Relaxed structures from a DFT study of the reaction BH3* + F* → BH2* + HF* on Mo(110) precovered with 7.1 F per nm²

They can include metastable forms and reference structures, such as a clean host or a free molecule. Learned potentials proposed many of the starting structures, and made any amorphous part.

A slab (F8Mo64), relaxed in rev-vdW-DF2 with the first 32 atoms held:
72
Lattice="10.9074 0 0 -3.6358 10.2836 0 0 0 22.5" pbc="T T F"
Mo 0 0 6
Mo 2.727 0 6
Mo 5.454 0 6
Mo 8.181 0 6
Mo -0.909 2.571 6
Mo 1.818 2.571 6
Mo 4.545 2.571 6
Mo 7.272 2.571 6
Mo -1.818 5.142 6
Mo 0.909 5.142 6
Mo 3.636 5.142 6
Mo 6.363 5.142 6
Mo -2.727 7.713 6
Mo 0 7.713 6
Mo 2.727 7.713 6
Mo 5.454 7.713 6
Mo 0.909 1.285 8.226
Mo 3.636 1.285 8.226
Mo 6.363 1.285 8.226
Mo 9.089 1.285 8.226
Mo 0 3.856 8.226
Mo 2.727 3.856 8.226
Mo 5.454 3.856 8.226
Mo 8.181 3.856 8.226
Mo -0.909 6.427 8.226
Mo 1.818 6.427 8.226
Mo 4.545 6.427 8.226
Mo 7.272 6.427 8.226
Mo -1.818 8.998 8.226
Mo 0.909 8.998 8.226
Mo 3.636 8.998 8.226
Mo 6.363 8.998 8.226
Mo 1.835 2.565 10.437
Mo 0.921 5.134 10.444
Mo 2.735 7.714 10.447
Mo 5.446 0.012 10.479
Mo 4.54 2.575 10.494
Mo 7.267 2.571 10.486
Mo 10 2.56 10.458
Mo 3.622 5.144 10.453
Mo 6.375 5.127 10.469
Mo 9.08 5.139 10.47
Mo 0.012 7.72 10.458
Mo 5.459 7.709 10.465
Mo 8.175 7.712 10.475
Mo -3.615 10.263 10.481
Mo -0.885 10.281 10.498
Mo 4.572 10.274 10.462
Mo 0.009 3.767 12.512
Mo 0.97 1.252 12.624
Mo 9 1.353 12.622
Mo 5.388 4.038 12.641
Mo -0.848 6.291 12.588
Mo 1.696 6.404 12.648
Mo 4.664 6.416 12.595
Mo 7.304 6.516 12.616
Mo 3.548 9.058 12.61
Mo 6.421 1.114 12.678
Mo 3.537 1.446 12.676
Mo 8.238 3.727 12.719
Mo 2.842 3.849 12.697
Mo 0.978 8.819 12.661
Mo -1.75 8.975 12.658
Mo 6.454 9.018 12.676
F 10.249 0.492 14.113
F 8.571 5.618 14.074
F 4.758 8.126 14.077
F 4.975 1.268 14.213
F 6.702 3.609 14.208
F 7.638 8.144 14.195
F 2.247 5.138 14.273
F -0.338 9.106 14.262
